Relaxed structures: Al3GaO6

A uniaxial stress strained Al3GaO6 along [010]. Positive strain is tensile. Indices refer to the conventional cell of the ordered crystal (Pc). The atoms and the rest of the lattice relaxed, so that the only stress is the imposed one.

Al3GaO6 (Pc), -2% uniaxial strain along [010], relaxed in r2SCAN:
{"group": "Pc", "cell": {"a": 4.855, "b": 4.879, "c": 8.636, "beta": 123.99}, "sites": [["Al", "2a", 0.3559, 0.2799, 0.6079], ["Al", "2a", 0.6427, 0.2159, 0.3889], ["Al", "2a", 0.8598, 0.2246, 0.1094], ["Ga", "2a", 0.1261, 0.281, 0.8795], ["O", "2a", 0.0501, 0.0031, 0.0046], ["O", "2a", 0.2392, 0.3387, 0.3468], ["O", "2a", 0.4637, 0.1535, 0.8439], ["O", "2a", 0.5608, 0.3636, 0.1622], ["O", "2a", 0.7471, 0.1334, 0.6472], ["O", "2a", 0.9546, 0.4894, 0.5094]]}

Al3GaO6 (Pc), -2% uniaxial strain along [010], relaxed in PBEsol:
{"group": "Pc", "cell": {"a": 4.871, "b": 4.889, "c": 8.651, "beta": 124.03}, "sites": [["Al", "2a", 0.3561, 0.2801, 0.608], ["Al", "2a", 0.6423, 0.2158, 0.3884], ["Al", "2a", 0.8599, 0.225, 0.1096], ["Ga", "2a", 0.1258, 0.2807, 0.8791], ["O", "2a", 0.05, 0.0033, 0.005], ["O", "2a", 0.239, 0.3383, 0.3471], ["O", "2a", 0.4647, 0.1538, 0.8444], ["O", "2a", 0.5603, 0.3638, 0.162], ["O", "2a", 0.7469, 0.1332, 0.647], ["O", "2a", 0.9551, 0.4891, 0.5095]]}

Al3GaO6 (Pc), -1% uniaxial strain along [010], relaxed in r2SCAN:
{"group": "Pc", "cell": {"a": 4.85, "b": 4.928, "c": 8.61, "beta": 124.07}, "sites": [["Al", "2a", 0.3555, 0.2799, 0.6074], ["Al", "2a", 0.6431, 0.2157, 0.3895], ["Al", "2a", 0.8593, 0.2243, 0.1089], ["Ga", "2a", 0.1273, 0.2812, 0.8806], ["O", "2a", 0.05, 0.0026, 0.0046], ["O", "2a", 0.2394, 0.3383, 0.3469], ["O", "2a", 0.4639, 0.1539, 0.8443], ["O", "2a", 0.5599, 0.363, 0.1615], ["O", "2a", 0.7471, 0.1338, 0.6472], ["O", "2a", 0.9544, 0.4896, 0.5091]]}

Al3GaO6 (Pc), -1% uniaxial strain along [010], relaxed in PBEsol:
{"group": "Pc", "cell": {"a": 4.865, "b": 4.938, "c": 8.625, "beta": 124.1}, "sites": [["Al", "2a", 0.3558, 0.2803, 0.6076], ["Al", "2a", 0.6426, 0.2155, 0.3888], ["Al", "2a", 0.8595, 0.2247, 0.1091], ["Ga", "2a", 0.127, 0.2809, 0.8802], ["O", "2a", 0.0499, 0.0028, 0.005], ["O", "2a", 0.2392, 0.3381, 0.3471], ["O", "2a", 0.4649, 0.154, 0.8447], ["O", "2a", 0.5594, 0.3633, 0.1613], ["O", "2a", 0.7469, 0.1335, 0.647], ["O", "2a", 0.9548, 0.4893, 0.5092]]}

Al3GaO6 (Pc), +1% uniaxial strain along [010], relaxed in r2SCAN:
{"group": "Pc", "cell": {"a": 4.842, "b": 5.028, "c": 8.561, "beta": 124.24}, "sites": [["Al", "2a", 0.3546, 0.2798, 0.6064], ["Al", "2a", 0.644, 0.2157, 0.3906], ["Al", "2a", 0.8587, 0.224, 0.1079], ["Ga", "2a", 0.1296, 0.2813, 0.8828], ["O", "2a", 0.0493, 0.0016, 0.0046], ["O", "2a", 0.2399, 0.3369, 0.3469], ["O", "2a", 0.4642, 0.1553, 0.8449], ["O", "2a", 0.5585, 0.3611, 0.1601], ["O", "2a", 0.7469, 0.1354, 0.6472], ["O", "2a", 0.9543, 0.4899, 0.5086]]}

Al3GaO6 (Pc), +1% uniaxial strain along [010], relaxed in PBEsol:
{"group": "Pc", "cell": {"a": 4.855, "b": 5.038, "c": 8.577, "beta": 124.26}, "sites": [["Al", "2a", 0.3549, 0.2803, 0.6067], ["Al", "2a", 0.6435, 0.2153, 0.3899], ["Al", "2a", 0.859, 0.2242, 0.1082], ["Ga", "2a", 0.1291, 0.2811, 0.8823], ["O", "2a", 0.0495, 0.0018, 0.005], ["O", "2a", 0.2397, 0.337, 0.3471], ["O", "2a", 0.4652, 0.1551, 0.8453], ["O", "2a", 0.558, 0.3617, 0.1599], ["O", "2a", 0.7467, 0.1347, 0.647], ["O", "2a", 0.9545, 0.4895, 0.5087]]}

Al3GaO6 (Pc), +2% uniaxial strain along [010], relaxed in r2SCAN:
{"group": "Pc", "cell": {"a": 4.839, "b": 5.078, "c": 8.539, "beta": 124.32}, "sites": [["Al", "2a", 0.3539, 0.2796, 0.6059], ["Al", "2a", 0.6446, 0.2159, 0.3912], ["Al", "2a", 0.8585, 0.2239, 0.1074], ["Ga", "2a", 0.1306, 0.2811, 0.8838], ["O", "2a", 0.0488, 0.0012, 0.0046], ["O", "2a", 0.2401, 0.3358, 0.3469], ["O", "2a", 0.4643, 0.1564, 0.8452], ["O", "2a", 0.5579, 0.3597, 0.1596], ["O", "2a", 0.7468, 0.1366, 0.6472], ["O", "2a", 0.9545, 0.49, 0.5084]]}

Al3GaO6 (Pc), +2% uniaxial strain along [010], relaxed in PBEsol:
{"group": "Pc", "cell": {"a": 4.851, "b": 5.088, "c": 8.555, "beta": 124.34}, "sites": [["Al", "2a", 0.3544, 0.2802, 0.6062], ["Al", "2a", 0.6439, 0.2154, 0.3904], ["Al", "2a", 0.8588, 0.2241, 0.1078], ["Ga", "2a", 0.1301, 0.2809, 0.8832], ["O", "2a", 0.0491, 0.0013, 0.005], ["O", "2a", 0.2399, 0.3361, 0.3471], ["O", "2a", 0.4653, 0.156, 0.8455], ["O", "2a", 0.5574, 0.3606, 0.1594], ["O", "2a", 0.7466, 0.1357, 0.647], ["O", "2a", 0.9545, 0.4897, 0.5084]]}

Al3GaO6 (Pc), +2% uniaxial strain along [010], other dimensions held, relaxed in r2SCAN:
{"group": "Pc", "cell": {"a": 4.845, "b": 5.078, "c": 8.585, "beta": 124.16}, "sites": [["Al", "2a", 0.3541, 0.2797, 0.6061], ["Al", "2a", 0.6446, 0.2162, 0.3911], ["Al", "2a", 0.8586, 0.224, 0.1077], ["Ga", "2a", 0.13, 0.2807, 0.8834], ["O", "2a", 0.0487, 0.0011, 0.0045], ["O", "2a", 0.2403, 0.3363, 0.3469], ["O", "2a", 0.4639, 0.156, 0.845], ["O", "2a", 0.5585, 0.36, 0.1599], ["O", "2a", 0.7467, 0.1365, 0.6471], ["O", "2a", 0.9545, 0.4903, 0.5083]]}

Al3GaO6 (Pc), +2% uniaxial strain along [010], other dimensions held, relaxed in PBEsol:
{"group": "Pc", "cell": {"a": 4.86, "b": 5.088, "c": 8.6, "beta": 124.18}, "sites": [["Al", "2a", 0.3545, 0.2803, 0.6064], ["Al", "2a", 0.644, 0.2158, 0.3903], ["Al", "2a", 0.8589, 0.2242, 0.108], ["Ga", "2a", 0.1296, 0.2805, 0.883], ["O", "2a", 0.0489, 0.0013, 0.0048], ["O", "2a", 0.24, 0.3365, 0.3471], ["O", "2a", 0.465, 0.1556, 0.8454], ["O", "2a", 0.5579, 0.3608, 0.1597], ["O", "2a", 0.7466, 0.1357, 0.647], ["O", "2a", 0.9546, 0.49, 0.5084]]}
